Relaxed crystal structures

CsBaSb (F-43m), relaxed in r2SCAN+rVV10:
{"group": "F-43m", "cell": {"a": 8.519}, "sites": [["Cs", "4b", 0.5, 0.5, 0.5], ["Ba", "4a", 0, 0, 0], ["Sb", "4c", 0.25, 0.25, 0.25]]}

CsBaSb (P-62m), relaxed in r2SCAN+rVV10:
{"group": "P-62m", "cell": {"a": 9.137, "c": 5.775}, "sites": [["Ba", "3f", 0.2664, 0, 0], ["Cs", "3g", 0.5719, 0, 0.5], ["Sb", "2c", "1/3", "2/3", 0], ["Sb", "1b", 0, 0, 0.5]]}

FrSrSb (P4/nmm), relaxed in r2SCAN+rVV10:
{"group": "P4/nmm", "origin": 2, "cell": {"a": 5.688, "c": 8.901}, "sites": [["Fr", "2c", 0.25, 0.25, 0.6295], ["Sr", "2a", 0.75, 0.25, 0], ["Sb", "2c", 0.25, 0.25, 0.1923]]}

FrSrSb (P4/nmm), relaxed in r2SCANh:
{"group": "P4/nmm", "origin": 2, "cell": {"a": 5.739, "c": 8.983}, "sites": [["Fr", "2c", 0.25, 0.25, 0.6294], ["Sr", "2a", 0.75, 0.25, 0], ["Sb", "2c", 0.25, 0.25, 0.1892]]}

FrBaSb (P4/nmm), relaxed in r2SCAN+rVV10:
{"group": "P4/nmm", "origin": 2, "cell": {"a": 5.925, "c": 8.937}, "sites": [["Fr", "2c", 0.25, 0.25, 0.6293], ["Ba", "2a", 0.75, 0.25, 0], ["Sb", "2c", 0.25, 0.25, 0.2022]]}

FrSrSb (Pnma), relaxed in r2SCAN+rVV10:
{"group": "Pnma", "cell": {"a": 9.946, "b": 5.691, "c": 9.37}, "sites": [["Fr", "4c", 0.0042, 0.25, 0.8426], ["Sr", "4c", 0.1457, 0.25, 0.4225], ["Sb", "4c", 0.3116, 0.25, 0.1105]]}

FrSrSb (P63/mmc), relaxed in r2SCAN+rVV10:
{"group": "P6_3/mmc", "cell": {"a": 6.074, "c": 7.481}, "sites": [["Fr", "2a", 0, 0, 0], ["Sr", "2c", "1/3", "2/3", 0.25], ["Sb", "2d", "1/3", "2/3", 0.75]]}

FrSrSb (P-6m2), relaxed in r2SCAN+rVV10:
{"group": "P-6m2", "cell": {"a": 5.531, "c": 5.923}, "sites": [["Fr", "1a", 0, 0, 0], ["Sr", "1d", "1/3", "2/3", 0.5], ["Sb", "1f", "2/3", "1/3", 0.5]]}
